Relaxed surfaces of GaNi3Te2 (P63/mmc)

Miller indices refer to the conventional cell with roughly a = 3.9 Å, c = 16.8 Å. A slab's termination, or an adsorbate's site, needn't be the most stable one. Unless it was free, the lattice is the bulk crystal's, which may come from another functional.

A (0001) slab (2 Ga, 6 Ni and 4 Te atoms), relaxed in r2SCAN:
12
Lattice="3.9516 0 0 -1.9758 3.4222 0 0 0 27.5628" pbc="T T F"
Te 1.976 1.141 7.118
Ni 0 0 8.314
Ni 1.976 1.141 9.614
Ga 0 2.281 9.621
Ni 0 0 10.927
Te 1.976 1.141 12.116
Te 0 2.281 15.447
Ni 0 0 16.636
Ga 1.976 1.141 17.941
Ni 0 2.281 17.949
Ni 0 0 19.249
Te 0 2.281 20.444
